Relaxed point defects in InPaO4 (P2/c)

Each is one defect in a periodic cell, named by the atoms that it adds and removes. Nearby atoms may have rearranged, and its site needn't be the most stable one. Unless it was free, the lattice is the bulk crystal's, which may come from another functional.

One O vacancy (In16O63Pa16), relaxed in r2SCAN:
95
Lattice="0 -10.9115 0 10.5257 5.4558 0.4838 -10.2542 -10.9115 10.2609" pbc="T T T"
O 1.311 -5.84 0.147
O 3.919 -5.193 0.191
O 6.599 -5.702 0.322
O 6.617 -0.257 0.342
O 1.436 -3.076 0.436
O 6.677 -3.013 0.662
O 6.664 2.462 0.666
In 0.265 -9.352 1.098
In 0.023 -4.351 1.348
Pa 2.696 -6.826 1.537
Pa 2.646 -1.425 1.469
In 5.301 -4.298 1.593
In 5.316 1.142 1.608
Pa 7.964 -6.844 1.722
Pa 7.913 -1.45 1.719
O -1.404 -8.497 2.242
O -1.356 -3.028 2.251
O 3.882 -8.479 2.484
O 3.883 -3.016 2.494
O -1.254 -5.729 2.593
O -1.367 -11.198 2.668
O 1.412 -10.648 2.721
O 1.428 -5.165 2.781
O 4 -5.701 2.874
O 3.995 -0.254 2.854
O 6.64 -5.178 3.009
O 6.672 0.278 3.028
O 1.476 -7.871 3.085
O 1.489 -2.417 3.141
O 6.76 -7.876 3.362
O 6.733 -2.422 3.353
Pa -2.506 -9.481 3.881
Pa -2.526 -3.988 3.905
In 0.086 -11.995 4.001
In 0.09 -6.576 4.033
Pa 2.716 -9.508 4.132
Pa 2.732 -3.984 4.171
In 5.377 -6.582 4.287
In 5.364 -1.117 4.282
O -1.285 -13.33 4.942
O -1.296 -7.877 4.935
O -3.782 -11.193 5.222
O 3.947 -7.888 5.153
O -3.797 -5.732 5.224
O 3.958 -2.412 5.192
O -1.193 -10.636 5.303
O -1.208 -5.182 5.279
O 1.474 -5.732 5.436
O 1.477 -11.193 5.455
O 4.049 -10.645 5.548
O 4.061 -5.192 5.542
O -3.696 -13.949 5.569
O -3.692 -8.491 5.561
O 1.549 -8.502 5.787
O 1.577 -3.034 5.854
In -5.082 -15.267 6.484
In -5.063 -9.81 6.462
Pa -2.451 -12.366 6.603
Pa -2.477 -6.915 6.592
In 0.164 -9.794 6.728
In 0.152 -4.346 6.704
Pa 2.791 -6.926 6.805
Pa 2.795 -12.363 6.865
O -6.507 -13.974 7.367
O -6.477 -8.524 7.37
O -1.218 -13.95 7.632
O -1.248 -8.494 7.627
O -6.397 -11.211 7.742
O -6.396 -16.668 7.757
O -3.72 -16.112 7.911
O -3.726 -10.649 7.918
O -1.131 -11.186 7.97
O -1.128 -5.735 7.97
O 1.559 -5.224 8.077
O -3.624 -13.35 8.25
O 1.54 -10.666 8.165
O -3.66 -7.882 8.259
O 1.622 -7.902 8.484
O 1.648 -13.391 8.573
Pa -7.653 -14.907 9.039
Pa -7.612 -9.577 8.961
In -5.053 -17.528 9.209
In -4.995 -12.047 9.182
Pa -2.389 -14.95 9.292
Pa -2.404 -9.453 9.303
In 0.223 -12.039 9.389
In 0.23 -6.579 9.404
O -6.611 -18.795 10.071
O -6.425 -13.339 10.056
O -8.787 -11.239 10.224
O -1.173 -13.325 10.309
O -1.163 -7.874 10.313
O -6.282 -10.624 10.422
O -1.057 -10.627 10.644
O -1.029 -16.086 10.675
